Relaxed surfaces of RbPtSb (P213)

Miller indices refer to the conventional cell with roughly a = 7.2 Å. A slab's termination, or an adsorbate's site, needn't be the most stable one. Unless it was free, the lattice is the bulk crystal's, which may come from another functional.

A (110) slab with H added as an adsorbate (1 H, 8 Pt, 8 Rb and 8 Sb atoms), relaxed in RPBE with the first 12 atoms held:
25
Lattice="7.3562 0 0 0 10.4033 0 0 0 26.0684" pbc="T T F"
Rb 6.532 8.351 6.795
Rb 4.77 3.753 7.707
Sb 2.55 6.806 7.762
Pt 6.61 1.116 8.497
Sb 1.231 2.733 8.829
Pt 0.787 5.308 8.921
Pt 4.364 7.731 9.365
Sb 4.545 10.329 9.417
Sb 6.222 6.215 10.439
Pt 2.873 1.603 10.526
Rb 1.006 9.229 10.504
Rb 2.656 5.229 11.722
Rb 6.335 2.582 11.847
Pt 6.59 6.248 13.032
Sb 2.536 1.61 13.133
Rb 4.703 8.992 13.096
Pt 0.714 0.069 14.199
Sb 0.998 7.863 14.157
Pt 4.444 2.569 14.648
Sb 4.906 5.134 14.691
Pt 2.98 6.731 15.362
Sb 6.227 1.045 15.736
Rb 1.067 4.102 15.933
H 3.303 6.568 16.928
Rb 2.835 9.947 16.87

A (110) slab with H added as an adsorbate (1 H, 8 Pt, 8 Rb and 8 Sb atoms), relaxed in RPBE with the first 12 atoms held:
25
Lattice="7.3562 0 0 0 10.4033 0 0 0 26.0684" pbc="T T F"
Rb 6.532 8.351 6.795
Rb 4.77 3.753 7.707
Sb 2.55 6.806 7.762
Pt 6.61 1.116 8.497
Sb 1.231 2.733 8.829
Pt 0.787 5.308 8.921
Pt 4.364 7.731 9.365
Sb 4.545 10.329 9.417
Sb 6.222 6.215 10.439
Pt 2.873 1.603 10.526
Rb 1.006 9.229 10.504
Rb 2.656 5.229 11.722
Rb 6.313 2.553 11.849
Pt 6.485 6.17 13.048
Sb 2.541 1.596 13.125
Rb 4.661 8.992 13.117
Pt 0.713 0.019 14.109
Sb 0.768 7.836 14.214
Pt 4.424 2.494 14.657
Sb 4.872 5.068 14.802
Pt 2.891 6.695 15.059
Sb 6.317 1.036 15.834
Rb 1.086 4.065 15.889
H 5.459 10.004 16.413
Rb 2.692 9.868 16.79

A (110) slab with CO added as an adsorbate (1 C, 1 O, 8 Pt, 8 Rb and 8 Sb atoms), relaxed in RPBE with the first 12 atoms held:
26
Lattice="7.3562 0 0 0 10.4033 0 0 0 26.0684" pbc="T T F"
Rb 6.532 8.351 6.795
Rb 4.77 3.753 7.707
Sb 2.55 6.806 7.762
Pt 6.61 1.116 8.497
Sb 1.231 2.733 8.829
Pt 0.787 5.308 8.921
Pt 4.364 7.731 9.365
Sb 4.545 10.329 9.417
Sb 6.222 6.215 10.439
Pt 2.873 1.603 10.526
Rb 1.006 9.229 10.504
Rb 2.656 5.229 11.722
Rb 6.338 2.579 11.836
Pt 6.6 6.237 13.046
Sb 2.546 1.585 13.127
Rb 4.727 8.981 13.13
Sb 1.077 7.81 14.11
Pt 0.721 0.011 14.177
Pt 4.451 2.554 14.634
Sb 4.812 5.14 14.596
Sb 6.25 1.023 15.715
Pt 2.978 6.796 15.658
Rb 0.935 4.132 15.847
Rb 2.707 10.286 16.927
C 3.262 6.958 17.491
O 3.411 7.089 18.652

A (110) slab (8 Pt, 8 Rb and 8 Sb atoms), relaxed in RPBE with the first 12 atoms held:
24
Lattice="7.3562 0 0 0 10.4033 0 0 0 26.0684" pbc="T T F"
Rb 6.532 8.351 6.795
Rb 4.77 3.753 7.707
Sb 2.55 6.806 7.762
Pt 6.61 1.116 8.497
Sb 1.231 2.733 8.829
Pt 0.787 5.308 8.921
Pt 4.364 7.731 9.365
Sb 4.545 10.329 9.417
Sb 6.222 6.215 10.439
Pt 2.873 1.603 10.526
Rb 1.006 9.229 10.504
Rb 2.656 5.229 11.722
Rb 6.335 2.573 11.846
Pt 6.554 6.199 13.04
Sb 2.543 1.587 13.129
Rb 4.683 8.977 13.064
Sb 0.866 7.879 14.148
Pt 0.683 0.073 14.201
Pt 4.464 2.493 14.648
Sb 4.91 5.067 14.735
Pt 2.935 6.69 15.056
Sb 6.227 0.994 15.81
Rb 1.094 4.061 15.863
Rb 2.864 9.834 16.765
